Relaxed structures from a DFT study of the aqueous equilibrium [Ni(H2O)6]²⁺ + C7H5O2⁻ ⇌ [Ni(C7H5O2)(H2O)5]⁺ + H2O; ligand, in any protonation state: benzoate

They can include metastable forms and fragments. Learned potentials proposed many of the starting structures.

A dissolved species (7 C, 15 H, 1 Ni and 7 O atoms, charge +1, triplet), relaxed in B3LYP-D4 in a continuum of water:
30
pbc="F F F"
Ni -0.775 -2.098 -0.129
O 0.139 -0.291 -0.01
C -0.373 0.867 -0.166
C 0.535 2.046 0.044
C 1.883 1.856 0.39
C 2.722 2.955 0.586
C 2.222 4.254 0.44
C 0.879 4.45 0.096
C 0.04 3.352 -0.101
O -1.577 1.068 -0.481
H 2.271 0.843 0.503
H 3.77 2.798 0.854
H 2.879 5.113 0.594
H 0.486 5.463 -0.019
H -1.007 3.503 -0.369
O 1.044 -2.919 0.529
O -2.581 -1.299 -0.767
O -0.195 -2.346 -2.137
O -1.526 -4.062 -0.199
O -1.426 -2.008 1.871
H -2.36 -0.318 -0.679
H 1.309 -3.73 0.064
H 1.788 -2.304 0.419
H -3.312 -1.473 -0.153
H 0.614 -1.854 -2.355
H -0.867 -2.01 -2.752
H -2.286 -4.205 0.388
H -1.831 -4.33 -1.081
H -1.753 -1.127 2.118
H -0.712 -2.198 2.502

A dissolved species (7 C, 13 H, 1 Ni and 6 O atoms, charge +1, triplet), relaxed in B3LYP-D4 in a continuum of water:
27
pbc="F F F"
Ni 1.338 1.284 -1.1
O -0.621 0.767 -0.538
C -0.157 -0.181 0.177
C -1.066 -1.065 0.953
C -0.537 -2.089 1.755
C -1.391 -2.917 2.485
C -2.777 -2.728 2.417
C -3.308 -1.708 1.618
C -2.457 -0.878 0.888
O 1.105 -0.351 0.209
H 0.544 -2.233 1.803
H -0.977 -3.713 3.109
H -3.445 -3.377 2.989
H -4.389 -1.561 1.565
H -2.865 -0.081 0.264
O 1.002 2.966 -2.281
O 1.257 -0.003 -2.751
O 1.588 2.578 0.527
O 3.389 1.404 -1.428
H 1.718 3.155 -2.91
H 0.194 2.916 -2.819
H 0.41 -0.476 -2.819
H 1.365 0.449 -3.604
H 1.337 2.184 1.378
H 1.056 3.388 0.454
H 3.89 1.707 -0.653
H 3.797 0.562 -1.687

A dissolved species (7 C, 15 H, 1 Ni and 7 O atoms, charge +1, triplet), relaxed in B3LYP-D4 in a continuum of water:
30
pbc="F F F"
Ni 0.038 2.144 -0.409
O 0.041 0.197 0.162
C 0.022 -0.837 -0.585
C -0.036 -2.173 0.104
C -0.069 -2.253 1.506
C -0.124 -3.495 2.14
C -0.146 -4.67 1.38
C -0.114 -4.598 -0.018
C -0.059 -3.355 -0.653
O 0.052 -0.798 -1.844
H -0.053 -1.336 2.097
H -0.149 -3.548 3.231
H -0.19 -5.643 1.876
H -0.132 -5.513 -0.615
H -0.034 -3.297 -1.742
O -2.041 2.076 -0.742
O -0.382 2.642 1.589
O 0.294 1.715 -2.425
O 2.12 2.208 -0.109
O 0.136 4.206 -0.808
H 0.233 0.708 -2.37
H -2.542 2.697 -0.188
H -2.29 2.293 -1.656
H -0.413 1.845 2.144
H 0.283 3.215 2.005
H 1.194 1.913 -2.729
H 2.438 3.026 0.307
H 2.433 1.489 0.465
H -0.552 4.728 -0.363
H 0.042 4.415 -1.752

A dissolved species (7 C, 15 H, 1 Ni and 7 O atoms, charge +1, triplet), relaxed in B3LYP-D4 in a continuum of water:
30
pbc="F F F"
Ni -1.643 -0.091 1.507
O 0.067 -0.031 0.408
C 0.071 0.094 -0.863
C 1.407 0.136 -1.545
C 2.594 0.046 -0.8
C 3.833 0.088 -1.441
C 3.898 0.219 -2.833
C 2.719 0.308 -3.583
C 1.479 0.267 -2.942
O -0.984 0.183 -1.551
H 2.541 -0.056 0.285
H 4.752 0.018 -0.854
H 4.869 0.252 -3.335
H 2.767 0.411 -4.669
H 0.558 0.337 -3.523
O -2.381 1.561 0.43
O -3.389 -0.131 2.665
O -0.814 1.185 2.953
O -2.595 -1.321 0.09
O -0.897 -1.762 2.527
H -3.928 -0.926 2.521
H -2.333 -2.253 0.16
H 0.04 -1.921 2.329
H 0.151 1.099 3.015
H -2.098 1.343 -0.485
H -2.177 -0.984 -0.737
H -0.947 -1.701 3.495
H -3.35 1.603 0.404
H -3.238 -0.093 3.623
H -0.971 2.122 2.75

A dissolved species with 12 outer waters (7 C, 39 H, 1 Ni and 19 O atoms, charge +1, triplet), relaxed in B3LYP-D4 in a continuum of water:
66
pbc="F F F"
Ni -0.011 0.744 -0.642
O 0.016 -1.163 0.172
C 0.177 -2.279 -0.426
C 0.091 -3.517 0.418
C -0.455 -3.463 1.711
C -0.497 -4.611 2.505
C 0.013 -5.82 2.016
C 0.551 -5.881 0.726
C 0.585 -4.736 -0.072
O 0.428 -2.387 -1.656
H -0.848 -2.52 2.092
H -0.927 -4.563 3.508
H -0.014 -6.717 2.641
H 0.948 -6.824 0.342
H 1.008 -4.779 -1.077
O -1.815 0.289 -1.6
O -1.095 1.398 1.031
O 1 0.106 -2.357
O 1.844 1.119 0.355
O 0.002 2.707 -1.409
H 0.878 -0.875 -2.259
H -2.564 0.824 -1.263
H -1.811 0.382 -2.583
H -1.025 0.864 1.869
H -0.848 2.317 1.305
H 1.969 0.264 -2.268
H 1.96 2.075 0.562
H 1.915 0.609 1.196
H -0.785 3.248 -1.153
H -0.003 2.687 -2.404
O -2.137 4.205 -0.546
H -2.835 3.516 -0.438
H -2.524 4.91 -1.086
O -1.624 0.293 -4.319
H -2.443 0.342 -4.835
H -1.346 -0.661 -4.341
O -0.787 2.906 4.291
H -0.706 3.357 3.421
H -0.029 3.218 4.808
O -0.845 0.256 3.457
H -0.747 1.146 3.869
H 0.069 -0.078 3.313
O 1.798 3.838 0.313
H 1.292 3.628 -0.507
H 2.511 4.441 0.056
O 1.523 -0.675 2.399
H 0.937 -1 1.676
H 2.024 -1.472 2.687
O -0.556 4.007 1.736
H -1.171 4.3 1.029
H 0.341 4.103 1.345
O -0.941 -2.325 -4.092
H -0.497 -2.399 -3.219
H -0.302 -2.681 -4.728
O -0.144 2.614 -4.1
H 0.723 2.528 -4.525
H -0.6 1.756 -4.268
O 3.617 0.677 -1.7
H 3.169 0.802 -0.832
H 4.175 -0.107 -1.589
O -3.514 1.895 -0.098
H -4.346 1.686 0.352
H -2.786 1.656 0.526
O 2.678 -3.094 3.149
H 3.398 -3.388 2.569
H 1.942 -3.696 2.946
